Relaxed structures from a DFT study of these cases:
- Sr5Ti4O13 (Ccce)
- Ruddlesden-Popper Sr5Ti4O13; stress-free
- perovskite SrTiO3; stress-free
- rock-salt SrO; stress-free

They can include metastable forms, forms that only their symmetry keeps from distorting, and reference structures, such as a clean host or a free molecule. Many lattices were held, and may come from another functional. Learned potentials proposed many of the starting structures, and made any amorphous part.

A crystal, started in the Ruddlesden–Popper n = 4 structure (Sr5Ti4O13), loosely relaxed in PBEsol with the lattice free:
{"group": "Cmc2_1", "cell": {"a": 35.758, "b": 5.504, "c": 5.499}, "sites": [["O", "4a", 0, 0.2694, 0.9999], ["O", "8b", 0.0524, 0.0081, 0.259], ["O", "8b", 0.0564, 0.4917, 0.7425], ["O", "8b", 0.1088, 0.2331, 0.0011], ["O", "8b", 0.1617, 0.4987, 0.2526], ["O", "8b", 0.1647, 0.0013, 0.7499], ["O", "8b", 0.2184, 0.2622, 0.0013], ["Sr", "4a", 0, 0.2497, 0.5067], ["Sr", "8b", 0.1079, 0.2495, 0.5022], ["Sr", "8b", 0.2127, 0.253, 0.5014], ["Ti", "8b", 0.0546, 0.2504, 0.0054], ["Ti", "8b", 0.1642, 0.2495, 0.0017]]}

A crystal, started in the Ruddlesden–Popper n = 4 structure (Sr5Ti4O13), relaxed in PBEsol with the lattice free:
{"group": "Ccc2", "cell": {"a": 5.495, "b": 35.825, "c": 5.496}, "sites": [["O", "4c", 0.25, 0.25, 0.4968], ["O", "8d", 0.0035, 0.4133, 0.2447], ["O", "8d", 0.0036, 0.0867, 0.7517], ["O", "8d", 0.0219, 0.3045, 0.7689], ["O", "8d", 0.022, 0.1955, 0.225], ["O", "8d", 0.2499, 0.1412, 0.4973], ["O", "8d", 0.2499, 0.4685, 0.4979], ["Sr", "4c", 0.25, 0.25, 0.0013], ["Sr", "8d", 0.2496, 0.3582, 0.0006], ["Sr", "8d", 0.25, 0.4628, 0.999], ["Ti", "8d", 0.2496, 0.1954, 0.5025], ["Ti", "8d", 0.25, 0.0857, 0.4996]]}

A crystal, started in the Ruddlesden–Popper n = 4 structure (Sr5Ti4O13), relaxed in r2SCAN+rVV10 with the lattice free:
{"group": "Ccce", "origin": 2, "cell": {"a": 5.505, "b": 35.887, "c": 5.505}, "sites": [["O", "4b", 0, 0.25, 0.75], ["O", "8f", 0, 0.0318, 0.75], ["O", "8f", 0, 0.1413, 0.75], ["O", "16i", 0.2366, 0.1956, 0.4866], ["O", "16i", 0.2482, 0.0869, 0.0017], ["Sr", "4a", 0, 0.25, 0.25], ["Sr", "8f", 0, 0.0372, 0.25], ["Sr", "8f", 0, 0.142, 0.25], ["Ti", "8f", 0, 0.086, 0.75], ["Ti", "8f", 0, 0.1955, 0.75]]}

A crystal, started in the Ruddlesden–Popper n = 4 structure (Sr5Ti4O13), relaxed in LDA with the lattice free:
{"group": "Ccce", "origin": 2, "cell": {"a": 5.441, "b": 35.519, "c": 5.442}, "sites": [["O", "4b", 0, 0.25, 0.75], ["O", "8f", 0, 0.0314, 0.75], ["O", "8f", 0, 0.1411, 0.75], ["O", "16i", 0.2246, 0.1955, 0.4746], ["O", "16i", 0.2456, 0.0867, 0.0044], ["Sr", "4a", 0, 0.25, 0.25], ["Sr", "8f", 0, 0.0372, 0.25], ["Sr", "8f", 0, 0.1416, 0.25], ["Ti", "8f", 0, 0.0857, 0.75], ["Ti", "8f", 0, 0.1954, 0.75]]}
